Relaxed structures from a DFT study of the reaction MoO2Cl2 → MoO2Cl* + Cl* (dissociative adsorption) on bare rutile SnO2(110)

They can include metastable forms and reference structures, such as a clean host or a free molecule. Learned potentials proposed many of the starting structures, and made any amorphous part.

A slab (Cl2MoO98Sn48), relaxed in r2SCAN+rVV10 with the first 72 atoms held:
149
Lattice="11.7086 0 0 4.0184 10.9974 0 0 0 30" pbc="T T F"
O 7.163 0.916 6
O 9.784 2.749 6
O 12.405 4.582 6
O 3.318 6.415 6
O 5.939 8.248 6
O 8.56 10.081 6
Sn 5.852 0 7.164
Sn 8.473 1.833 7.164
Sn 11.095 3.666 7.164
Sn 13.716 5.498 7.164
Sn 4.628 7.331 7.164
Sn 7.25 9.164 7.164
O 9.682 0.104 7.285
O 4.644 1.728 7.286
O 12.303 1.937 7.285
O 7.265 3.561 7.286
O 3.216 3.77 7.285
O 9.886 5.394 7.286
O 5.837 5.603 7.285
O 12.507 7.226 7.286
O 8.458 7.436 7.285
O 3.42 9.059 7.286
O 11.079 9.269 7.285
O 6.041 10.892 7.286
Sn 11.706 0 7.57
Sn 2.619 1.833 7.57
Sn 5.24 3.666 7.57
Sn 7.861 5.498 7.57
Sn 10.482 7.331 7.57
Sn 13.104 9.164 7.57
O 7.163 0.916 8.616
O 9.784 2.749 8.616
O 12.405 4.582 8.616
O 3.318 6.415 8.616
O 5.939 8.248 8.616
O 8.56 10.08 8.616
O 11.706 0 9.556
O 2.619 1.833 9.556
O 5.24 3.666 9.556
O 7.861 5.499 9.556
O 10.482 7.332 9.556
O 13.103 9.165 9.556
Sn 7.163 0.916 10.634
Sn 9.784 2.749 10.634
Sn 12.405 4.582 10.634
Sn 3.317 6.415 10.634
Sn 5.939 8.248 10.634
Sn 8.56 10.081 10.634
O 9.226 0.756 10.745
O 5.099 1.077 10.744
O 11.847 2.589 10.745
O 7.72 2.91 10.744
O 2.76 4.421 10.745
O 10.341 4.743 10.744
O 5.381 6.254 10.745
O 12.962 6.576 10.744
O 8.002 8.087 10.745
O 3.875 8.409 10.744
O 10.623 9.92 10.745
O 6.496 10.242 10.744
Sn 1.308 0.916 10.898
Sn 3.929 2.749 10.898
Sn 6.551 4.582 10.898
Sn 9.172 6.415 10.898
Sn 11.793 8.248 10.898
Sn 14.414 10.081 10.898
O 11.706 0 12.166
O 2.619 1.833 12.166
O 5.24 3.666 12.166
O 7.861 5.498 12.166
O 10.482 7.331 12.166
O 13.104 9.164 12.166
O 7.159 0.92 12.722
O 9.777 2.751 12.716
O 12.41 4.616 12.723
O 3.305 6.434 12.742
O 5.906 8.255 12.725
O 8.56 10.087 12.717
Sn 5.846 0.007 13.991
Sn 8.468 1.84 13.99
Sn 11.095 3.673 13.968
Sn 2.017 5.514 14.039
Sn 4.612 7.327 14.04
Sn 7.242 9.166 13.971
O 9.636 0.163 14.137
O 12.264 2 14.1
O 3.178 3.829 14.135
O 5.796 5.659 14.135
O 8.412 7.494 14.1
O 11.04 9.333 14.138
O 6.081 10.843 14.148
Sn 11.708 0.015 14.226
O 4.679 1.676 14.152
O 7.302 3.509 14.153
O 9.918 5.34 14.15
O 12.537 7.189 14.187
Sn 10.466 7.337 14.227
O 3.446 9.017 14.187
Sn 13.096 9.176 14.241
Sn 2.614 1.844 14.251
Sn 5.234 3.674 14.255
Sn 7.853 5.507 14.252
O 7.165 0.911 15.336
O 9.792 2.734 15.328
O 12.4 4.541 15.312
O 5.979 8.238 15.319
O 8.569 10.069 15.331
O 3.33 6.4 15.403
O 11.694 0.101 16.233
O 10.384 7.39 16.235
O 2.603 1.86 16.271
O 5.237 3.671 16.274
O 7.838 5.53 16.272
O 13.047 9.252 16.292
Sn 7.145 0.94 17.318
Sn 9.781 2.741 17.313
Sn 12.388 4.585 17.291
O 12.913 6.542 17.348
Sn 5.948 8.255 17.301
Sn 8.562 10.086 17.317
O 3.931 8.437 17.383
Sn 3.282 6.46 17.475
O 9.168 0.788 17.65
O 5.128 1.024 17.59
O 11.794 2.65 17.637
O 7.762 2.864 17.59
O 2.676 4.488 17.621
O 10.36 4.69 17.554
O 5.344 6.35 17.629
Sn 11.745 8.224 17.594
Sn 14.465 10.116 17.599
O 6.533 10.202 17.563
Sn 1.319 0.937 17.726
Sn 3.909 2.782 17.722
Sn 6.53 4.611 17.723
Sn 9.156 6.41 17.728
O 7.972 8.161 17.653
O 10.607 9.984 17.65
O 2.636 1.821 18.895
O 5.24 3.667 18.884
O 7.868 5.482 18.896
O 10.539 7.296 18.852
O 13.235 8.989 18.855
O 15.712 10.988 18.853
O 2.945 6.867 19.467
Mo 13.859 8.058 20.567
O 3.362 9.075 21.064
Cl 11.893 9.044 21.319
Cl 13.651 6.541 22.247

A slab (Cl2MoO98Sn48), relaxed in r2SCAN+rVV10 with the first 72 atoms held:
149
Lattice="11.7086 0 0 4.0184 10.9974 0 0 0 30" pbc="T T F"
O 7.163 0.916 6
O 9.784 2.749 6
O 12.405 4.582 6
O 3.318 6.415 6
O 5.939 8.248 6
O 8.56 10.081 6
Sn 5.852 0 7.164
Sn 8.474 1.832 7.164
Sn 11.095 3.666 7.164
Sn 13.716 5.498 7.164
Sn 4.628 7.331 7.164
Sn 7.25 9.164 7.164
O 9.682 0.104 7.285
O 4.644 1.728 7.286
O 12.303 1.937 7.285
O 7.265 3.561 7.286
O 3.216 3.77 7.285
O 9.886 5.394 7.286
O 5.837 5.603 7.285
O 12.507 7.226 7.286
O 8.458 7.436 7.285
O 3.42 9.059 7.286
O 11.079 9.269 7.285
O 6.041 10.892 7.286
Sn 11.706 0 7.57
Sn 2.619 1.833 7.57
Sn 5.24 3.666 7.57
Sn 7.861 5.498 7.57
Sn 10.482 7.331 7.57
Sn 13.104 9.164 7.57
O 7.163 0.916 8.616
O 9.784 2.749 8.616
O 12.405 4.582 8.616
O 3.318 6.415 8.616
O 5.939 8.248 8.616
O 8.56 10.08 8.616
O 11.706 0 9.556
O 2.619 1.833 9.556
O 5.24 3.666 9.556
O 7.861 5.499 9.556
O 10.482 7.332 9.556
O 13.103 9.165 9.556
Sn 7.163 0.916 10.634
Sn 9.784 2.749 10.634
Sn 12.405 4.582 10.634
Sn 3.318 6.415 10.634
Sn 5.939 8.248 10.634
Sn 8.56 10.081 10.634
O 9.226 0.756 10.745
O 5.099 1.077 10.744
O 11.848 2.589 10.745
O 7.72 2.91 10.744
O 2.76 4.422 10.745
O 10.341 4.743 10.744
O 5.381 6.254 10.745
O 12.962 6.576 10.744
O 8.002 8.087 10.745
O 3.875 8.409 10.744
O 10.624 9.92 10.745
O 6.496 10.242 10.744
Sn 1.308 0.916 10.898
Sn 3.93 2.749 10.898
Sn 6.551 4.582 10.898
Sn 9.172 6.415 10.898
Sn 11.793 8.248 10.898
Sn 14.414 10.081 10.898
O 11.706 0 12.166
O 2.619 1.833 12.166
O 5.24 3.666 12.166
O 7.861 5.498 12.166
O 10.482 7.331 12.166
O 13.104 9.164 12.166
O 7.159 0.897 12.716
O 9.803 2.781 12.724
O 3.281 6.409 12.724
O 5.958 8.245 12.716
O 8.568 10.069 12.731
O 12.395 4.596 12.751
Sn 8.479 1.838 13.955
Sn 4.621 7.327 13.955
Sn 7.252 9.17 14.01
Sn 9.865 10.996 14.01
O 9.649 0.166 14.109
O 4.684 1.671 14.137
O 12.267 1.989 14.149
O 7.298 3.501 14.114
Sn 11.114 3.678 14.06
O 3.179 3.822 14.149
Sn 13.698 5.484 14.06
O 5.79 5.655 14.109
O 3.465 9.008 14.114
O 6.081 10.835 14.138
O 9.918 5.353 14.187
Sn 7.846 5.49 14.213
O 12.534 7.182 14.187
Sn 10.482 7.331 14.239
O 8.426 7.49 14.173
Sn 13.116 9.176 14.213
O 11.039 9.317 14.173
Sn 0 0.002 14.251
Sn 2.619 1.833 14.253
Sn 5.237 3.664 14.251
O 7.178 0.919 15.318
O 9.755 2.734 15.316
O 3.342 6.437 15.316
O 5.931 8.235 15.318
O 12.406 4.581 15.433
O 8.56 10.081 15.367
O 7.778 5.483 16.219
O 13.147 9.238 16.218
O 2.638 1.806 16.266
O 5.26 3.656 16.269
O 10.467 7.354 16.316
O 4.019 10.975 16.269
Sn 7.168 0.92 17.299
Sn 9.774 2.752 17.298
Sn 3.318 6.425 17.297
Sn 5.934 8.244 17.299
Sn 8.545 10.103 17.379
O 11.768 2.607 17.506
O 2.77 4.503 17.507
Sn 12.407 4.579 17.543
O 10.315 4.71 17.453
Sn 9.099 6.352 17.538
O 13.003 6.589 17.453
Sn 11.877 8.295 17.537
O 9.18 0.81 17.609
O 5.162 1.034 17.586
O 7.755 2.861 17.605
O 5.347 6.317 17.609
O 7.98 8.119 17.563
O 3.909 8.359 17.604
O 10.602 9.953 17.565
O 6.515 10.167 17.586
Sn 1.297 0.928 17.706
Sn 3.922 2.764 17.706
Sn 6.524 4.57 17.738
Sn 14.435 10.102 17.739
O 7.872 5.54 18.847
O 13.062 9.168 18.846
O 0.013 0.001 18.902
O 2.633 1.813 18.865
O 5.234 3.652 18.901
O 10.431 7.408 18.913
Cl 12.312 4.712 19.901
Cl 8.616 9.997 20.184
Mo 9.949 8.119 20.586
O 9.098 7.013 21.504
O 11.296 8.563 21.47

A slab (Cl2MoO98Sn48), relaxed in r2SCAN+rVV10 with the first 72 atoms held:
149
Lattice="11.7086 0 0 4.0184 10.9974 0 0 0 30" pbc="T T F"
O 7.163 0.916 6
O 9.784 2.749 6
O 12.405 4.582 6
O 3.318 6.415 6
O 5.939 8.248 6
O 8.56 10.081 6
Sn 5.852 0 7.164
Sn 8.473 1.833 7.164
Sn 11.095 3.666 7.164
Sn 13.716 5.498 7.164
Sn 4.628 7.331 7.164
Sn 7.25 9.164 7.164
O 9.682 0.104 7.285
O 4.644 1.728 7.286
O 12.303 1.937 7.285
O 7.265 3.561 7.286
O 3.216 3.77 7.285
O 9.886 5.394 7.286
O 5.837 5.603 7.285
O 12.507 7.226 7.286
O 8.458 7.436 7.285
O 3.42 9.059 7.286
O 11.079 9.269 7.285
O 6.041 10.892 7.286
Sn 11.706 0 7.57
Sn 2.619 1.833 7.57
Sn 5.24 3.666 7.57
Sn 7.861 5.498 7.57
Sn 10.482 7.331 7.57
Sn 13.104 9.164 7.57
O 7.163 0.916 8.616
O 9.784 2.749 8.616
O 12.405 4.582 8.616
O 3.318 6.415 8.616
O 5.939 8.248 8.616
O 8.56 10.08 8.616
O 11.706 0 9.556
O 2.619 1.833 9.556
O 5.24 3.666 9.556
O 7.861 5.499 9.556
O 10.482 7.332 9.556
O 13.103 9.165 9.556
Sn 7.163 0.916 10.634
Sn 9.784 2.749 10.634
Sn 12.405 4.582 10.634
Sn 3.317 6.415 10.634
Sn 5.939 8.248 10.634
Sn 8.56 10.081 10.634
O 9.226 0.756 10.745
O 5.099 1.077 10.744
O 11.847 2.589 10.745
O 7.72 2.91 10.744
O 2.76 4.421 10.745
O 10.341 4.743 10.744
O 5.381 6.254 10.745
O 12.962 6.576 10.744
O 8.002 8.087 10.745
O 3.875 8.409 10.744
O 10.623 9.92 10.745
O 6.496 10.242 10.744
Sn 1.308 0.916 10.898
Sn 3.929 2.749 10.898
Sn 6.551 4.582 10.898
Sn 9.172 6.415 10.898
Sn 11.793 8.248 10.898
Sn 14.414 10.081 10.898
O 11.706 0 12.166
O 2.619 1.833 12.166
O 5.24 3.666 12.166
O 7.861 5.498 12.166
O 10.482 7.331 12.166
O 13.104 9.164 12.166
O 7.161 0.873 12.735
O 9.801 2.753 12.722
O 3.276 6.411 12.727
O 5.963 8.25 12.719
O 8.593 10.062 12.749
O 12.4 4.605 12.75
Sn 4.631 7.325 13.949
Sn 8.469 1.83 13.98
Sn 11.114 3.671 14.041
Sn 7.26 9.172 14.026
O 9.657 0.16 14.142
O 4.682 1.671 14.14
O 7.298 3.502 14.11
O 9.916 5.338 14.127
Sn 13.701 5.48 14.07
O 5.796 5.655 14.121
O 3.469 9.007 14.092
O 6.084 10.836 14.124
Sn 9.868 10.994 14.073
O 12.269 1.984 14.153
O 3.18 3.821 14.153
Sn 7.851 5.482 14.234
O 12.536 7.189 14.231
Sn 10.462 7.314 14.194
O 8.412 7.481 14.151
Sn 13.135 9.179 14.188
O 11.061 9.304 14.236
Sn 2.623 1.829 14.259
Sn 5.241 3.659 14.251
Sn 4.033 10.995 14.252
O 9.761 2.76 15.303
O 3.348 6.447 15.315
O 5.902 8.254 15.331
O 7.177 0.94 15.362
O 12.399 4.578 15.435
O 8.539 10.069 15.401
O 7.823 5.473 16.248
O 10.416 7.243 16.23
O 13.265 9.185 16.223
O 2.623 1.793 16.269
O 5.264 3.665 16.264
O 4.064 10.919 16.276
Sn 11.872 8.177 17.243
Sn 9.785 2.77 17.279
Sn 3.354 6.381 17.293
Sn 5.909 8.26 17.315
Sn 7.171 0.935 17.391
O 13.043 6.566 17.441
O 10.659 9.903 17.376
O 9.228 0.795 17.457
O 5.143 1.007 17.527
O 11.768 2.586 17.498
O 2.788 4.474 17.483
O 10.338 4.726 17.513
O 7.955 8.088 17.506
Sn 8.549 10.07 17.453
O 7.793 2.879 17.584
Sn 12.428 4.544 17.553
O 5.362 6.326 17.607
Sn 9.106 6.375 17.641
Sn 1.294 0.907 17.725
Sn 3.938 2.727 17.701
Sn 6.549 4.564 17.725
O 3.847 8.34 17.701
Sn 14.414 10.121 17.711
O 6.504 10.152 17.666
O 10.573 7.569 18.816
O 2.611 1.827 18.867
O 5.252 3.639 18.88
O 7.861 5.525 18.893
O 12.703 9.191 18.854
O 15.679 10.992 18.918
O 9.116 9.746 19.501
Mo 10.817 9.252 19.736
Cl 7.343 0.665 19.925
Cl 12.407 4.702 19.9
O 10.977 8.927 21.358

A slab (Cl2MoO98Sn48), relaxed in r2SCAN+rVV10 with the first 72 atoms held:
149
Lattice="11.7086 0 0 4.0184 10.9974 0 0 0 30" pbc="T T F"
O 7.163 0.916 6
O 9.784 2.749 6
O 12.405 4.582 6
O 3.318 6.415 6
O 5.939 8.248 6
O 8.56 10.081 6
Sn 5.852 0 7.164
Sn 8.474 1.832 7.164
Sn 11.095 3.666 7.164
Sn 13.716 5.498 7.164
Sn 4.628 7.331 7.164
Sn 7.25 9.164 7.164
O 9.682 0.104 7.285
O 4.644 1.728 7.286
O 12.303 1.937 7.285
O 7.265 3.561 7.286
O 3.216 3.77 7.285
O 9.886 5.394 7.286
O 5.837 5.603 7.285
O 12.507 7.226 7.286
O 8.458 7.436 7.285
O 3.42 9.059 7.286
O 11.079 9.269 7.285
O 6.041 10.892 7.286
Sn 11.706 0 7.57
Sn 2.619 1.833 7.57
Sn 5.24 3.666 7.57
Sn 7.861 5.498 7.57
Sn 10.482 7.331 7.57
Sn 13.104 9.164 7.57
O 7.163 0.916 8.616
O 9.784 2.749 8.616
O 12.405 4.582 8.616
O 3.318 6.415 8.616
O 5.939 8.248 8.616
O 8.56 10.08 8.616
O 11.706 0 9.556
O 2.619 1.833 9.556
O 5.24 3.666 9.556
O 7.861 5.499 9.556
O 10.482 7.332 9.556
O 13.103 9.165 9.556
Sn 7.163 0.916 10.634
Sn 9.784 2.749 10.634
Sn 12.405 4.582 10.634
Sn 3.318 6.415 10.634
Sn 5.939 8.248 10.634
Sn 8.56 10.081 10.634
O 9.226 0.756 10.745
O 5.099 1.077 10.744
O 11.848 2.589 10.745
O 7.72 2.91 10.744
O 2.76 4.422 10.745
O 10.341 4.743 10.744
O 5.381 6.254 10.745
O 12.962 6.576 10.744
O 8.002 8.087 10.745
O 3.875 8.409 10.744
O 10.624 9.92 10.745
O 6.496 10.242 10.744
Sn 1.308 0.916 10.898
Sn 3.93 2.749 10.898
Sn 6.551 4.582 10.898
Sn 9.172 6.415 10.898
Sn 11.793 8.248 10.898
Sn 14.414 10.081 10.898
O 11.706 0 12.166
O 2.619 1.833 12.166
O 5.24 3.666 12.166
O 7.861 5.498 12.166
O 10.482 7.331 12.166
O 13.104 9.164 12.166
O 7.152 0.894 12.719
O 9.802 2.787 12.727
O 12.385 4.594 12.75
O 3.308 6.4 12.722
O 5.98 8.234 12.735
O 8.566 10.043 12.749
Sn 8.478 1.827 13.949
Sn 13.704 5.482 14.041
Sn 4.632 7.334 13.979
Sn 9.86 10.99 14.026
O 9.647 0.16 14.121
O 4.682 1.667 14.123
O 7.297 3.496 14.091
Sn 11.117 3.672 14.07
O 5.794 5.645 14.142
O 12.549 7.179 14.127
O 3.464 9.008 14.109
Sn 7.253 9.166 14.072
O 6.081 10.837 14.139
O 12.267 1.987 14.153
O 3.184 3.818 14.153
O 9.911 5.354 14.231
Sn 7.837 5.474 14.187
Sn 10.506 7.345 14.194
O 8.432 7.465 14.236
Sn 13.123 9.168 14.234
O 11.053 9.327 14.15
Sn 2.621 1.828 14.259
Sn 5.237 3.649 14.252
Sn 4.022 10.994 14.251
O 7.17 0.953 15.33
O 9.744 2.731 15.315
O 3.315 6.44 15.302
O 12.41 4.586 15.435
O 5.912 8.242 15.362
O 8.579 10.096 15.4
O 7.787 5.354 16.223
O 10.588 7.363 16.231
O 13.141 9.191 16.248
O 2.655 1.815 16.269
O 5.298 3.593 16.276
O 15.717 10.974 16.264
Sn 9.212 6.316 17.244
Sn 7.162 0.948 17.315
Sn 9.803 2.703 17.293
Sn 3.298 6.421 17.279
O 10.324 4.664 17.443
O 8.007 8.048 17.375
Sn 5.918 8.246 17.39
O 11.788 2.58 17.483
O 2.791 4.494 17.496
O 5.344 6.266 17.457
O 12.979 6.572 17.513
O 10.639 9.965 17.506
Sn 8.574 10.086 17.452
O 6.547 10.176 17.526
O 9.166 0.798 17.606
Sn 12.433 4.546 17.552
O 3.879 8.328 17.584
Sn 11.853 8.296 17.641
Sn 1.326 0.9 17.7
O 5.181 1.038 17.665
Sn 3.943 2.759 17.724
O 7.794 2.912 17.702
Sn 6.513 4.596 17.711
Sn 14.432 10.076 17.724
O 10.228 7.329 18.816
O 2.628 1.837 18.866
O 5.26 3.706 18.918
O 7.973 5.884 18.854
O 13.079 9.173 18.893
O 4.038 10.976 18.879
O 8.683 9.444 19.5
Mo 8.563 7.677 19.735
Cl 12.299 4.62 19.9
Cl 6.112 7.994 19.923
O 8.81 7.418 21.358
